Relaxed surfaces of CsTeMg2Sb (P-3m1)

Miller indices refer to the conventional cell with roughly a = 4.7 Å, c = 18.0 Å. A slab's termination, or an adsorbate's site, needn't be the most stable one. Unless it was free, the lattice is the bulk crystal's, which may come from another functional.

A (01-12) slab (6 Cs, 12 Mg, 6 Sb and 6 Te atoms), relaxed in r2SCAN+rVV10:
30
Lattice="4.6574 0 0 0 19.8179 0 0 0 25.9578" pbc="T T F"
Mg 2.329 5.517 8.517
Cs 2.329 9.867 8.792
Cs 0 0.009 8.92
Sb 0 6.794 8.933
Mg 0 15.377 8.876
Te 2.329 16.933 9.135
Sb 0 12.771 9.318
Te 2.329 2.897 9.486
Mg 0 4.324 10.375
Mg 2.329 13.714 10.552
Mg 0 7.429 11.728
Mg 2.329 16.966 12.014
Sb 2.329 8.582 12.669
Te 0 18.497 12.739
Cs 2.329 1.642 12.979
Cs 0 11.551 12.979
Te 0 4.605 13.219
Sb 2.329 14.52 13.288
Mg 2.329 6.135 13.944
Mg 0 15.673 14.23
Mg 2.329 9.388 15.406
Mg 0 18.777 15.583
Te 2.329 0.386 16.472
Sb 0 10.33 16.64
Te 2.329 6.169 16.823
Cs 0 3.274 17.038
Sb 0 16.308 17.025
Mg 0 7.725 17.082
Cs 2.329 13.234 17.166
Mg 2.329 17.584 17.441

A (0001) slab (4 Cs, 8 Mg, 4 Sb and 4 Te atoms), relaxed in r2SCAN+rVV10:
20
Lattice="4.6574 0 0 0 8.0668 0 0 0 34.4818" pbc="T T F"
Cs 0 8.062 8.258
Te 0 2.691 10.633
Te 2.329 6.714 10.655
Mg 2.329 1.384 11.721
Mg 0 5.334 11.697
Mg 0 2.678 13.793
Mg 2.329 6.732 13.81
Sb 2.329 1.346 14.489
Sb 0 5.374 14.456
Cs 2.329 4.043 17.237
Cs 0 8.057 17.245
Sb 0 2.687 19.993
Sb 2.329 6.727 20.026
Mg 2.329 1.356 20.689
Mg 0 5.369 20.671
Mg 0 2.649 22.761
Mg 2.329 6.766 22.785
Te 2.329 1.342 23.849
Te 0 5.386 23.827
Cs 2.329 4.038 26.224

A (0001) slab (4 Cs, 8 Mg, 4 Sb and 4 Te atoms), relaxed in r2SCAN+rVV10:
20
Lattice="4.6574 0 0 0 8.0668 0 0 0 34.4818" pbc="T T F"
Cs 0 0.002 8.293
Sb 0 2.692 10.683
Sb 2.329 6.721 10.708
Mg 0 5.345 11.309
Mg 2.329 1.38 11.385
Mg 0 2.681 13.44
Mg 2.329 6.735 13.465
Te 2.329 1.346 14.549
Te 0 5.38 14.512
Cs 2.329 4.044 17.233
Cs 0 8.056 17.249
Te 0 2.687 19.932
Te 2.329 6.721 19.97
Mg 2.329 1.353 21.042
Mg 0 5.365 21.017
Mg 0 2.654 23.097
Mg 2.329 6.756 23.173
Sb 2.329 1.341 23.799
Sb 0 5.379 23.774
Cs 2.329 4.032 26.189

A (01-11) slab (12 Cs, 24 Mg, 12 Sb and 12 Te atoms), relaxed in r2SCAN+rVV10:
60
Lattice="9.3148 0 0 -2.3287 18.5458 0 0 0 28.1906" pbc="T T F"
Cs 0.007 8.969 7.647
Sb 6.993 11.606 8.63
Sb 2.321 11.608 8.655
Mg 2.329 14.254 8.791
Mg 6.985 14.253 8.772
Te -0.003 15.775 9.316
Te 4.66 15.779 9.286
Cs 4.659 0.101 9.727
Cs -0.003 0.086 9.781
Mg 4.665 12.214 9.99
Mg -0.008 12.321 10.033
Mg 2.351 5.574 10.595
Mg 6.964 5.579 10.615
Te 2.334 2.811 10.945
Te 6.981 2.814 10.957
Sb 0.004 6.746 11.209
Sb 4.653 6.734 11.319
Cs 2.343 9.683 12.025
Cs 6.972 9.679 12.008
Mg 0.004 4.013 12.112
Mg -0.005 15.244 12.129
Mg 4.662 15.239 12.094
Mg 4.653 4.014 12.174
Sb 4.666 12.591 12.838
Sb -0.009 12.593 12.877
Te 2.335 16.59 13.172
Te 6.979 16.56 13.23
Mg 2.337 13.548 13.998
Mg 6.978 13.534 14.048
Cs 2.326 0.875 14.089
Cs 6.989 0.88 14.101
Mg 0.008 6.766 14.143
Mg 4.649 6.752 14.192
Te 0.007 3.74 14.96
Te 4.652 3.71 15.018
Sb 6.995 7.707 15.313
Sb 2.32 7.709 15.353
Mg 2.333 16.286 16.016
Mg 2.324 5.061 16.097
Mg 6.992 5.056 16.062
Mg 6.982 16.287 16.078
Cs 0.014 10.621 16.183
Cs 4.643 10.617 16.166
Sb 2.334 13.566 16.872
Sb 6.982 13.554 16.981
Te 0.005 17.486 17.234
Te 4.652 17.489 17.245
Mg 0.022 14.721 17.576
Mg 4.635 14.726 17.596
Mg 6.994 7.979 18.157
Mg 2.322 8.087 18.201
Cs 0.003 1.668 18.409
Cs 4.655 1.654 18.463
Te 2.326 4.521 18.905
Te 6.99 4.525 18.875
Mg 0.001 6.047 19.419
Mg 4.657 6.046 19.399
Sb 4.665 8.693 19.536
Sb -0.007 8.694 19.561
Cs 6.979 11.331 20.543

A (01-12) slab (10 Cs, 20 Mg, 10 Sb and 10 Te atoms), relaxed in r2SCAN+rVV10 with the first 18 atoms held:
50
Lattice="4.6574 0 0 0 19.8179 0 0 0 33.3261" pbc="T T F"
Te 0 4.584 13.14
Sb 2.329 14.533 13.122
Mg 2.329 6.087 13.942
Mg 0 15.678 14.084
Mg 2.329 9.066 15.558
Mg 0 18.657 15.7
Te 2.329 0.341 16.502
Sb 0 10.211 16.52
Cs 0 3.284 16.663
Cs 2.329 13.193 16.663
Te 2.329 6.226 16.824
Sb 0 16.175 16.806
Mg 0 7.728 17.626
Mg 2.329 17.319 17.768
Mg 0 10.707 19.242
Mg 2.329 0.48 19.384
Te 0 1.983 20.187
Sb 2.329 11.852 20.204
Mg 2.329 5.55 8.502
Cs 2.329 9.881 8.729
Mg 0 15.389 8.819
Cs 0 0.011 8.908
Sb 0 6.825 8.929
Te 2.329 16.961 9.059
Sb 0 12.767 9.191
Te 2.329 2.912 9.442
Mg 0 4.331 10.308
Mg 2.329 13.7 10.431
Mg 0 7.427 11.74
Mg 2.329 17.008 11.94
Sb 2.329 8.556 12.733
Te 0 18.526 12.761
Cs 0 11.534 12.921
Cs 2.329 1.61 12.955
Cs 2.329 4.957 20.371
Cs 0 14.851 20.405
Te 0 7.859 20.565
Sb 2.329 17.829 20.593
Mg 2.329 9.377 21.386
Mg 0 18.958 21.586
Mg 2.329 12.685 22.895
Mg 0 2.236 23.018
Te 2.329 3.655 23.884
Sb 0 13.618 24.135
Te 2.329 9.424 24.267
Cs 0 6.557 24.418
Sb 0 19.56 24.397
Mg 0 10.996 24.507
Cs 2.329 16.504 24.597
Mg 2.329 1.017 24.824
